Computed properties of CuNbGe (I4/mmm)

This crystal was derived from CuTiGe (I4/mmm; itself a constructed crystal) by replacing Ti by Nb.

How was it computed?
Structure relaxed by r2SCAN in a DFT program. Relaxed separately: the hybrid HSE06.

Computing times, on virtual CPUs of a shared AMD EPYC server
Method | k-points | One run
r2SCAN | 11×11×11 | 62 s on 1 CPU
r2SCAN+SOC | 11×11×11 | 73 s on 2 CPUs
HSE06 | 9×9×9 | 41 s on 8 CPUs
One run is the wall time to compute the 6-atom cell from scratch, at fixed geometry with those k-points, plus any analysis of its bands, orbitals and charges, which differs between methods.

In a related crystal, the Drude plasma energy (mean over directions) still moved with a finer grid through the Fermi surface. The plasma energy is the unscreened one, from the bands' slopes on the Fermi surface, which was sampled on a fine grid of its own, and not on the k-mesh. It is not the plasmon's energy, which is shifted by transitions between bands. Among metals that have been measured, Drude fits to optical data mostly come within 10% of such values for simple and noble metals. They are up to about 40% lower for transition metals and their compounds, and lower still for strongly correlated ones. The mean over directions is a root mean square. The resistivity is only the part that phonons cause in a perfect, ordered crystal, by the Boltzmann equation with harmonic phonons and no thermal expansion. In tests, half of 74 compounds measured 1.1 to 2 times r2SCAN's value, or 1.2 to 2.1 times PBEsol's, in part from their defects. A quarter measured more, carbides often several times as much, and a few about a third less than was computed. The mean over directions is the inverse of the mean conductivity, and is near a polycrystal's value. HSE06 tends to make a metal's bands too wide and its moments too large, so a GGA is often nearer to measurement.

Where are the atoms?
The crystal is tetragonal (I4/mmm). Its primitive cell in POSCAR format:
CuNbGe
1.0
0 -3.6424 0
-3.6424 0 0
1.8212 -1.8212 -6.6718
Nb Cu Ge
2 2 2
Direct
0.1764 0.8236 0.6473
0.8236 0.1764 0.3527
0.5 0 0
0 0.5 0
0.3738 0.6262 0.2524
0.6262 0.3738 0.7476

What is known of its stability?
At 0 K, r2SCAN finds no imaginary vibration in a supercell of 384 atoms.

What does the calculation predict?
Property | r2SCAN | HSE06
Formation energy (eV/atom) | −0.332 | −0.373
Volume per atom (Å³) | 14.75 | 14.75
Resistivity from phonons at 300 K (mean over directions), in μΩ cm | 24.3 | n/a
Drude plasma energy (mean over directions), in eV | 3.09 | n/a

It has no band gap in r2SCAN, and the states at the Fermi level are mainly Nb d. It has none in HSE06 either.